Relaxed structures: I4/m Ti5Se4(110) on P6/mmm TaB2(10-12)

4 cells of Ti5Se4(110) on 5 of TaB2(10-12), with [001] along [4-2-2-3]; the film is strained by +1.7% and +0.0% in the plane and −0.4% along its normal. The learned potential PET-MAD placed the film on the substrate, for up to three pairs of terminations. DFT then relaxed up to 6 Å on each side of the interface, with the rest of the substrate held and the rest of the film rigid, and the same atoms of each slab alone.

The interface (80 B, 32 Se, 40 Ta and 40 Ti atoms), relaxed in r2SCAN+rVV10:
192
Lattice="3.082 6.2812 0 -12.3279 6.2812 0 0 0 38.4" pbc="T T F"
B -6.162 4.449 7.405
B -3.079 4.449 7.405
B 0.002 4.449 7.405
B -9.243 10.73 7.405
B -6.162 10.73 7.405
B -7.703 5.237 7.659
B -4.621 5.237 7.659
B -1.539 5.237 7.659
B 1.543 5.237 7.659
B -7.703 11.518 7.659
Ta -4.622 2.974 8.235
Ta -1.54 2.974 8.235
Ta -10.786 9.255 8.235
Ta -7.704 9.255 8.235
Ta -4.622 9.255 8.235
B -10.786 6.805 8.459
B -7.704 6.805 8.459
B -4.622 6.805 8.459
B -1.54 6.805 8.459
B 1.542 6.805 8.459
B 0.001 1.267 8.911
B -9.245 7.548 8.911
B -6.163 7.548 8.911
B -3.081 7.548 8.911
B 0.001 7.548 8.911
Ta -9.245 5.211 9.591
Ta -6.163 5.211 9.591
Ta -3.081 5.211 9.591
Ta 0.001 5.211 9.591
Ta -9.245 11.492 9.591
B -3.082 2.789 10.02
B 0 2.789 10.02
B -9.246 9.07 10.02
B -6.164 9.07 10.02
B -3.082 9.07 10.02
B -4.623 3.577 10.483
B -1.541 3.577 10.483
B 1.541 3.577 10.483
B -7.705 9.858 10.483
B -4.623 9.858 10.483
Ta -1.54 1.198 10.917
Ta -10.786 7.479 10.917
Ta -7.704 7.479 10.917
Ta -4.622 7.479 10.917
Ta -1.54 7.479 10.917
B -7.705 5.116 11.418
B -4.623 5.116 11.418
B -1.541 5.116 11.418
B 1.541 5.116 11.418
B -7.705 11.397 11.418
B -9.246 5.878 11.876
B -6.164 5.878 11.876
B -3.082 5.878 11.876
B 0 5.878 11.876
B -9.246 12.159 11.876
Ta -6.164 3.489 12.33
Ta -3.082 3.489 12.33
Ta 0 3.489 12.33
Ta -9.246 9.771 12.33
Ta -6.164 9.771 12.33
B -0.002 1.111 12.799
B -9.247 7.392 12.807
B -6.165 7.389 12.801
B -3.08 7.393 12.798
B -0.001 7.391 12.812
B -1.545 1.867 13.257
B -7.71 8.15 13.256
B -4.617 8.149 13.255
B -1.535 8.149 13.264
B -10.78 8.15 13.256
Ta -10.785 5.76 13.73
Ta -4.621 5.767 13.742
Ta -1.542 5.759 13.745
Ta 1.53 5.762 13.746
Ta -7.7 5.765 13.753
B -4.619 3.392 14.232
B -1.546 3.39 14.227
B 1.54 3.389 14.213
B -7.697 9.668 14.217
B -4.615 9.674 14.218
B -3.089 4.146 14.7
B -6.151 4.157 14.686
B -0.004 4.151 14.674
B -9.239 10.434 14.661
B -6.151 10.434 14.676
Ta -3.087 1.764 15.145
Ta 0.006 1.763 15.077
Ta -6.164 8.037 15.1
Ta -9.235 8.061 15.136
Ta -3.063 8.051 15.109
B -9.235 5.697 15.624
B -3.088 5.685 15.633
B -9.244 11.966 15.588
B -6.159 5.683 15.659
B 0.002 5.684 15.65
B -1.532 6.445 16.083
B -10.759 6.468 16.052
B -7.698 6.467 16.107
B -4.628 6.457 16.071
B 1.537 6.453 16.072
Ta 1.536 4.044 16.471
Ta -7.714 4.082 16.47
Ta -1.536 4.059 16.491
Ta -7.694 10.363 16.485
Ta -4.616 4.051 16.563
B -4.629 8.066 17.015
B -1.528 8.024 17.078
B -10.791 8.055 17.134
B -1.556 1.804 17.207
B -7.685 8.086 17.183
B -0.003 2.47 17.371
B -6.144 8.776 17.38
B -3.087 8.759 17.395
B -3.112 2.472 17.54
B -9.245 8.796 17.474
Ta 0.018 0.149 17.735
Ta -3.09 6.482 17.812
Ta -9.248 6.525 17.85
Ta -6.125 6.468 17.892
Ta 0.01 6.455 17.869
Ti -1.926 8.538 19.416
Ti -9.232 9.983 19.539
Se -6.441 4.457 19.787
Ti -3.93 4.896 19.857
Se -4.665 7.498 19.894
Se 0.65 2.892 20.014
Se 1.953 6.121 19.987
Ti -10.922 6.653 20.173
Se -1.496 5.977 20.304
Se -8.446 7.409 20.483
Se -6.896 10.586 20.611
Se -2.893 2.749 20.738
Ti -6.287 6.369 21.573
Ti -4.733 9.475 21.571
Ti 0.566 4.803 21.668
Ti -0.848 1.705 21.754
Ti -5.03 3.771 22.014
Ti -3.427 6.907 22.038
Ti -10.327 8.592 22.124
Ti -8.963 11.481 22.091
Ti -7.623 8.97 22.445
Ti -2.193 4.472 22.468
Ti -9.165 5.938 22.484
Ti -0.776 7.407 22.455
Se -7.054 4.796 23.475
Se -5.482 7.906 23.492
Se -0.098 3.259 23.611
Se 1.409 6.354 23.554
Ti -4.652 5.535 24.237
Ti -11.563 7.102 24.246
Ti -3.097 8.7 24.219
Se -3.697 3.127 24.257
Se -2.174 6.279 24.306
Se -9.055 7.812 24.308
Ti -10.001 10.249 24.256
Se -7.519 10.947 24.271
Se -0.164 1.302 26.598
Se 1.377 4.443 26.598
Se -5.558 6.013 26.598
Se -4.017 9.154 26.598
Ti -4.61 3.578 26.659
Ti -3.069 6.718 26.659
Ti -10.003 8.288 26.659
Ti -8.462 11.429 26.659
Se -2.186 4.321 27.386
Se -9.121 5.891 27.386
Se -0.645 7.461 27.386
Se -7.58 9.031 27.386
Ti -0.065 3.209 28.387
Ti -6.999 4.779 28.387
Ti 1.476 6.35 28.387
Ti -5.458 7.92 28.387
Ti -4.229 5.343 28.794
Ti -11.164 6.913 28.794
Ti -2.688 8.483 28.794
Ti -9.623 10.053 28.794
Ti -2.975 2.757 29.308
Ti -1.434 5.898 29.308
Ti -8.368 7.468 29.308
Ti -6.827 10.609 29.308
Se -0.874 1.656 30.311
Se 0.667 4.796 30.311
Se -6.268 6.367 30.311
Se -4.727 9.507 30.311
Ti -5.382 3.965 30.742
Ti -3.841 7.105 30.742
Ti -10.776 8.676 30.742
Ti -9.235 11.816 30.742
Se -2.936 4.699 31.064
Se -9.87 6.269 31.064
Se -1.395 7.84 31.064
Se -8.329 9.41 31.064

The strained slab of I4/m Ti5Se4(110) alone (32 Se and 40 Ti atoms), relaxed in r2SCAN+rVV10:
72
Lattice="3.082 6.2812 0 -12.3279 6.2812 0 0 0 25.6" pbc="T T F"
Se 0.666 2.867 7.177
Se -6.268 4.437 7.177
Se 2.207 6.007 7.177
Se -4.727 7.578 7.177
Ti -3.813 5.167 7.485
Ti -10.748 6.737 7.485
Ti -2.272 8.307 7.485
Ti -9.207 9.878 7.485
Se -2.946 2.778 7.928
Se -1.405 5.919 7.928
Se -8.339 7.489 7.928
Se -6.798 10.63 7.928
Ti -0.85 1.673 8.94
Ti 0.691 4.814 8.94
Ti -6.244 6.384 8.94
Ti -4.703 9.525 8.94
Ti -4.962 3.784 9.434
Ti -3.421 6.924 9.434
Ti -10.356 8.495 9.434
Ti -8.815 11.635 9.434
Ti -2.158 4.335 9.845
Ti -9.092 5.905 9.845
Ti -0.617 7.476 9.845
Ti -7.551 9.046 9.845
Se -0.058 3.232 10.846
Se -6.992 4.802 10.846
Se 1.483 6.372 10.846
Se -5.452 7.943 10.846
Se -3.632 3.12 11.646
Ti -4.583 5.549 11.573
Se -2.091 6.261 11.646
Ti -11.518 7.119 11.573
Se -9.026 7.832 11.646
Ti -3.042 8.689 11.573
Ti -9.977 10.26 11.573
Se -7.485 10.972 11.646
Se -0.134 1.318 13.944
Se 1.407 4.459 13.944
Se -5.528 6.029 13.944
Se -3.987 9.17 13.944
Ti -4.58 3.593 14.005
Ti -3.039 6.734 14.005
Ti -9.973 8.304 14.005
Ti -8.432 11.444 14.005
Se -2.156 4.336 14.732
Se -9.091 5.906 14.732
Se -0.615 7.477 14.732
Se -7.55 9.047 14.732
Ti -0.035 3.225 15.733
Ti -6.969 4.795 15.733
Ti 1.506 6.365 15.733
Ti -5.428 7.936 15.733
Ti -4.199 5.358 16.14
Ti -11.134 6.928 16.14
Ti -2.658 8.499 16.14
Ti -9.593 10.069 16.14
Ti -2.945 2.773 16.654
Ti -1.404 5.914 16.654
Ti -8.338 7.484 16.654
Ti -6.797 10.625 16.654
Se -0.844 1.671 17.658
Se 0.697 4.812 17.658
Se -6.238 6.382 17.658
Se -4.697 9.523 17.658
Ti -5.352 3.98 18.089
Ti -3.811 7.121 18.089
Ti -10.746 8.691 18.089
Ti -9.205 11.832 18.089
Se -2.906 4.715 18.411
Se -9.84 6.285 18.411
Se -1.365 7.855 18.411
Se -8.299 9.425 18.411

The interface (80 B, 32 Se, 40 Ta and 40 Ti atoms), relaxed in r2SCAN+rVV10:
192
Lattice="3.082 6.2812 0 -12.3279 6.2812 0 0 0 38.4" pbc="T T F"
Ta -0.002 0.583 7.409
Ta -9.248 6.864 7.409
Ta -6.166 6.864 7.409
Ta -3.084 6.864 7.409
Ta -0.002 6.864 7.409
B -6.163 4.513 7.755
B -3.081 4.513 7.755
B 0.001 4.513 7.755
B -9.245 10.794 7.755
B -6.163 10.794 7.755
B -7.704 5.202 7.919
B -4.622 5.202 7.919
B -1.54 5.202 7.919
B 1.542 5.202 7.919
B -7.704 11.483 7.919
Ta -4.622 2.939 8.682
Ta -1.54 2.939 8.682
Ta -10.786 9.221 8.682
Ta -7.704 9.221 8.682
Ta -4.622 9.221 8.682
B -10.787 6.803 9.122
B -7.705 6.803 9.122
B -4.623 6.803 9.122
B -1.541 6.803 9.122
B 1.541 6.803 9.122
B 0 1.305 9.57
B -9.246 7.587 9.57
B -6.164 7.587 9.57
B -3.082 7.587 9.57
B 0 7.587 9.57
Ta -9.245 5.213 10.054
Ta -6.163 5.213 10.054
Ta -3.081 5.213 10.054
Ta 0.001 5.213 10.054
Ta -9.245 11.495 10.054
B -3.082 2.84 10.513
B 0 2.84 10.513
B -9.246 9.121 10.513
B -6.164 9.121 10.513
B -3.082 9.121 10.513
B -4.623 3.607 10.97
B -1.541 3.607 10.97
B 1.541 3.607 10.97
B -7.705 9.889 10.97
B -4.623 9.889 10.97
Ta -1.54 1.223 11.423
Ta -10.786 7.504 11.423
Ta -7.704 7.504 11.423
Ta -4.622 7.504 11.423
Ta -1.54 7.504 11.423
B -7.705 5.125 11.903
B -4.623 5.125 11.903
B -1.541 5.125 11.903
B 1.541 5.125 11.903
B -7.705 11.406 11.903
B -9.246 5.874 12.371
B -6.164 5.874 12.371
B -3.082 5.874 12.371
B 0 5.874 12.371
B -9.246 12.155 12.371
Ta -0.005 3.505 12.849
Ta -6.174 9.784 12.844
Ta -6.167 3.48 12.858
Ta -3.077 3.49 12.854
Ta -9.253 9.766 12.862
B -0.002 1.115 13.312
B -9.249 7.392 13.3
B -6.17 7.391 13.292
B -3.083 7.389 13.295
B -0.001 7.395 13.316
B -4.626 8.162 13.744
B -1.537 1.879 13.776
B -10.788 8.164 13.767
B -7.7 8.159 13.762
B -1.533 8.16 13.769
Ta -10.795 5.782 14.249
Ta -7.714 5.78 14.228
Ta -4.633 5.786 14.22
Ta -1.536 5.786 14.236
Ta 1.547 5.79 14.238
B -4.615 3.411 14.708
B -1.538 3.413 14.725
B 1.539 3.411 14.733
B -7.707 9.69 14.722
B -4.632 9.685 14.713
B -6.167 4.179 15.173
B -3.073 4.185 15.188
B -0.006 4.193 15.193
B -9.241 10.47 15.196
B -6.175 10.462 15.192
Ta -3.067 1.766 15.639
Ta -0.014 1.784 15.64
Ta -6.158 8.033 15.584
Ta -9.242 8.059 15.601
Ta -3.079 8.059 15.575
B -6.156 5.712 16.147
B -9.249 5.692 16.222
B -3.069 5.716 16.22
B -9.245 12 16.19
B -0.004 5.718 16.257
B -10.766 6.44 16.726
B -7.729 6.434 16.686
B -4.585 6.444 16.701
B -1.544 6.46 16.655
B 1.517 6.466 16.765
Ta -7.695 4.047 16.93
Ta -4.626 4.053 16.917
Ta -1.563 4.069 16.98
Ta 1.545 4.08 16.956
Ta -7.723 10.321 17.033
B -7.657 7.995 17.467
B -1.591 8.013 17.482
B -1.504 1.759 17.593
B -10.771 7.998 17.567
B -4.592 8.008 17.624
B -9.233 8.727 17.764
B -6.15 8.744 17.802
B -3.064 8.791 17.813
B -3.099 2.527 17.918
B 0.044 2.526 17.906
Ti -6.191 6.552 18.336
Ti 0.006 0.236 18.402
Ti -10.225 9.222 19.61
Ti -3.095 7.703 19.722
Se -2.112 5.301 19.819
Se -7.616 10.192 19.917
Se -3.597 2.158 19.971
Se -9.004 6.883 19.964
Se 1.516 5.429 20.52
Se -6.948 3.861 20.65
Se -0.088 2.266 20.767
Se -5.402 6.957 20.754
Ti -2.165 3.434 21.649
Ti -9.086 4.956 21.642
Ti -0.588 6.495 21.575
Ti -7.561 8.154 21.591
Ti -4.986 2.847 22.033
Ti -3.39 5.984 22.032
Ti -10.377 7.546 22.052
Ti -8.855 10.754 22.056
Ti 0.804 3.909 22.516
Ti -0.818 0.628 22.568
Ti -6.193 5.368 22.587
Ti -4.619 8.583 22.56
Se -2.939 1.812 23.491
Se -1.359 4.98 23.509
Se -8.306 6.551 23.508
Se -6.794 9.691 23.506
Ti -3.756 4.206 24.212
Ti -10.706 5.807 24.236
Se 0.66 1.937 24.308
Se -6.246 3.484 24.335
Se 2.22 5.057 24.335
Se -4.706 6.63 24.309
Ti -2.229 7.347 24.267
Ti -9.185 8.917 24.26
Se -2.784 3.709 26.597
Se -9.719 5.279 26.597
Se -1.243 6.85 26.597
Se -8.178 8.42 26.597
Ti -5.273 3.004 26.658
Ti -3.732 6.145 26.658
Ti -10.667 7.715 26.658
Ti -9.126 10.856 26.658
Se -0.762 0.691 27.385
Se 0.779 3.832 27.385
Se -6.156 5.402 27.385
Se -4.615 8.543 27.385
Ti -2.884 1.802 28.386
Ti -1.343 4.943 28.386
Ti -8.278 6.513 28.386
Ti -6.737 9.654 28.386
Ti -4.113 4.38 28.793
Ti -11.047 5.95 28.793
Ti -2.572 7.52 28.793
Ti -9.506 9.091 28.793
Ti 0.026 2.254 29.306
Ti -6.908 3.824 29.306
Ti 1.567 5.395 29.306
Ti -5.367 6.965 29.306
Se -2.074 3.356 30.31
Se -9.009 4.926 30.31
Se -0.533 6.496 30.31
Se -7.468 8.067 30.31
Ti -4.501 2.617 30.741
Ti -2.96 5.758 30.741
Ti -9.894 7.328 30.741
Ti -8.353 10.469 30.741
Se -0.013 0.312 31.063
Se 1.528 3.453 31.063
Se -5.406 5.023 31.063
Se -3.865 8.164 31.063
